Relaxed structures: R-3m Bi(01-12) on Fm-3m NaI(110)

4 cells of Bi(01-12) on 3 of NaI(110), with [2-1-10] along [1-10]; the film is strained by −0.1% and −0.3% in the plane and +0.2% along its normal. The learned potential PET-MAD placed the film on the substrate, for up to three pairs of terminations. DFT then relaxed up to 6 Å on each side of the interface, with the rest of the substrate held and the rest of the film rigid, and the same atoms of each slab alone.

The interface (Bi32I24Na24), relaxed in r2SCAN+rVV10:
80
Lattice="4.512 0 0 0 19.1427 0 0 0 43.2" pbc="T T F"
I 2.258 0.002 7.254
I 2.258 6.383 7.254
I 2.258 12.764 7.254
Na 2.253 3.196 7.513
Na 2.253 9.577 7.513
Na 2.253 15.958 7.513
Na 0.004 0.003 9.445
Na 0.004 6.384 9.445
Na 0.004 12.765 9.445
I 4.511 3.192 9.576
I 4.511 9.573 9.576
I 4.511 15.954 9.576
I 2.256 0 11.796
Na 2.256 3.19 11.796
I 2.256 6.381 11.796
Na 2.256 9.571 11.796
I 2.256 12.762 11.796
Na 2.256 15.952 11.796
Na 0 0 14.052
I 0 3.19 14.052
Na 0 6.381 14.052
I 0 9.571 14.052
Na 0 12.762 14.052
I 0 15.952 14.052
I 2.256 0 16.308
Na 2.256 3.19 16.308
I 2.256 6.381 16.308
Na 2.256 9.571 16.308
I 2.256 12.762 16.308
Na 2.256 15.952 16.308
I 0 3.189 18.54
Na 0 6.384 18.534
Na 0.001 12.758 18.543
I 0.001 15.954 18.546
Na 0.002 0.001 18.558
I 4.511 9.572 18.552
Na 2.254 3.188 20.809
I 2.255 6.391 20.806
Na 2.252 9.58 20.839
I 2.257 12.76 20.817
Na 2.258 15.948 20.811
I 2.259 19.137 20.855
Na 0 6.386 22.935
Na 0.004 0 23.034
I 4.509 3.216 22.966
I 4.506 9.575 23.021
Na 0.002 12.76 22.975
I 0.001 15.925 22.976
Bi 2.213 8.7 26.244
Bi 2.214 13.458 26.2
Bi 2.213 18.209 26.227
Bi 2.212 3.882 26.28
Bi 4.468 6.661 26.448
Bi 4.468 1.852 26.489
Bi 4.469 11.398 26.453
Bi 4.468 16.163 26.484
Bi 2.212 4.182 29.332
Bi 2.212 8.995 29.323
Bi 2.211 13.78 29.31
Bi 2.211 18.539 29.305
Bi 4.468 1.468 29.516
Bi 4.469 6.261 29.496
Bi 4.469 11.069 29.512
Bi 4.468 15.843 29.536
Bi 2.222 4.011 32.834
Bi 2.222 8.796 32.834
Bi 2.222 13.582 32.834
Bi 2.222 18.367 32.834
Bi 4.477 1.95 32.858
Bi 4.477 6.736 32.858
Bi 4.477 11.522 32.858
Bi 4.477 16.307 32.858
Bi 4.477 1.543 35.936
Bi 2.22 4.306 35.888
Bi 4.477 6.328 35.936
Bi 2.22 9.092 35.888
Bi 4.477 11.114 35.936
Bi 2.22 13.878 35.888
Bi 4.477 15.9 35.936
Bi 2.22 18.663 35.888

The strained slab of R-3m Bi(01-12) alone (Bi32), relaxed in r2SCAN+rVV10:
32
Lattice="4.512 0 0 0 19.1427 0 0 0 23.04" pbc="T T F"
Bi 2.224 3.902 6.72
Bi 2.224 8.688 6.72
Bi 2.224 13.473 6.72
Bi 2.224 18.259 6.72
Bi 4.48 1.865 6.796
Bi 4.48 6.651 6.796
Bi 4.48 11.436 6.796
Bi 4.48 16.222 6.796
Bi 2.224 4.24 9.788
Bi 2.224 9.025 9.788
Bi 2.224 13.811 9.789
Bi 2.224 18.596 9.789
Bi 4.481 1.531 9.853
Bi 4.48 6.317 9.853
Bi 4.48 11.102 9.853
Bi 4.48 15.888 9.853
Bi 4.511 1.95 13.249
Bi 2.257 4.011 13.226
Bi 4.511 6.736 13.249
Bi 2.257 8.796 13.226
Bi 4.511 11.522 13.249
Bi 2.257 13.582 13.226
Bi 4.511 16.307 13.249
Bi 2.257 18.367 13.226
Bi 4.511 1.543 16.327
Bi 2.254 4.306 16.28
Bi 4.511 6.328 16.327
Bi 2.254 9.092 16.28
Bi 4.511 11.114 16.327
Bi 2.254 13.878 16.28
Bi 4.511 15.9 16.327
Bi 2.254 18.663 16.28
